Relaxed structures: AgZn2GaS4

In AgZn2GaS4, a fraction x of the Zn atoms was replaced by Mg. Every composition used one cell of 8 atoms with 2 of these sites, and the atoms and the lattice relaxed.

AgZn2GaS4 (I-42m), relaxed in vdW-DF3-opt2 (Quantum ESPRESSO):
{"group": "I-42m", "cell": {"a": 5.544, "c": 10.676}, "sites": [["Ag", "2a", 0, 0, 0], ["Ga", "2b", 0, 0, 0.5], ["S", "8i", 0.2335, 0.2335, 0.6296], ["Zn", "4d", 0, 0.5, 0.25]]}

AgZn2GaS4 (I-42m), relaxed in LDA (GPAW):
{"group": "I-42m", "cell": {"a": 5.428, "c": 10.571}, "sites": [["Ag", "2a", 0, 0, 0], ["Ga", "2b", 0, 0, 0.5], ["S", "8i", 0.2368, 0.2368, 0.6304], ["Zn", "4d", 0, 0.5, 0.25]]}

AgZn2GaS4 (I-42m), relaxed in r2SCAN+D4 (our DFT code):
{"group": "I-42m", "cell": {"a": 5.531, "c": 10.592}, "sites": [["Ag", "2a", 0, 0, 0], ["Ga", "2b", 0, 0, 0.5], ["S", "8i", 0.2316, 0.2316, 0.6298], ["Zn", "4d", 0, 0.5, 0.25]]}

AgMgZnGaS4 (I-4), relaxed in PBEsol (our DFT code):
{"group": "I-4", "cell": {"a": 5.601, "c": 10.648}, "sites": [["Ag", "2a", 0, 0, 0], ["Ga", "2b", 0, 0, 0.5], ["Mg", "2d", 0, 0.5, 0.75], ["S", "8g", 0.2239, 0.7575, 0.3743], ["Zn", "2c", 0, 0.5, 0.25]]}

AgMgZnGaS4 (I-4), relaxed in vdW-DF3-opt2 (Quantum ESPRESSO):
{"group": "I-4", "cell": {"a": 5.646, "c": 10.684}, "sites": [["Ag", "2a", 0, 0, 0], ["Ga", "2b", 0, 0, 0.5], ["Mg", "2d", 0, 0.5, 0.75], ["S", "8g", 0.2241, 0.7601, 0.3733], ["Zn", "2c", 0, 0.5, 0.25]]}

AgMgZnGaS4 (I-4), relaxed in LDA (GPAW):
{"group": "I-4", "cell": {"a": 5.539, "c": 10.581}, "sites": [["Ag", "2a", 0, 0, 0], ["Ga", "2b", 0, 0, 0.5], ["Mg", "2d", 0, 0.5, 0.75], ["S", "8g", 0.2258, 0.7547, 0.3735], ["Zn", "2c", 0, 0.5, 0.25]]}

AgMgZnGaS4 (I-4), relaxed in r2SCAN+D4 (our DFT code):
{"group": "I-4", "cell": {"a": 5.636, "c": 10.596}, "sites": [["Ag", "2a", 0, 0, 0], ["Ga", "2b", 0, 0, 0.5], ["Mg", "2d", 0, 0.5, 0.75], ["S", "8g", 0.2221, 0.7617, 0.3732], ["Zn", "2c", 0, 0.5, 0.25]]}

AgMgZnGaS4 (I-4), relaxed in HSE06 (VASP):
{"group": "I-4", "cell": {"a": 5.666, "c": 10.697}, "sites": [["Ag", "2a", 0, 0, 0], ["Ga", "2b", 0, 0, 0.5], ["Mg", "2d", 0, 0.5, 0.75], ["S", "8g", 0.2224, 0.7637, 0.3734], ["Zn", "2c", 0, 0.5, 0.25]]}

AgMg2GaS4 (I-42m), relaxed in vdW-DF3-opt2 (Quantum ESPRESSO):
{"group": "I-42m", "cell": {"a": 5.729, "c": 10.773}, "sites": [["Ag", "2a", 0, 0, 0], ["Ga", "2b", 0, 0, 0.5], ["Mg", "4d", 0, 0.5, 0.25], ["S", "8i", 0.2306, 0.2306, 0.6238]]}

AgMg2GaS4 (I-42m), relaxed in r2SCAN+D4 (our DFT code):
{"group": "I-42m", "cell": {"a": 5.719, "c": 10.689}, "sites": [["Ag", "2a", 0, 0, 0], ["Ga", "2b", 0, 0, 0.5], ["Mg", "4d", 0, 0.5, 0.25], ["S", "8i", 0.2289, 0.2289, 0.6238]]}
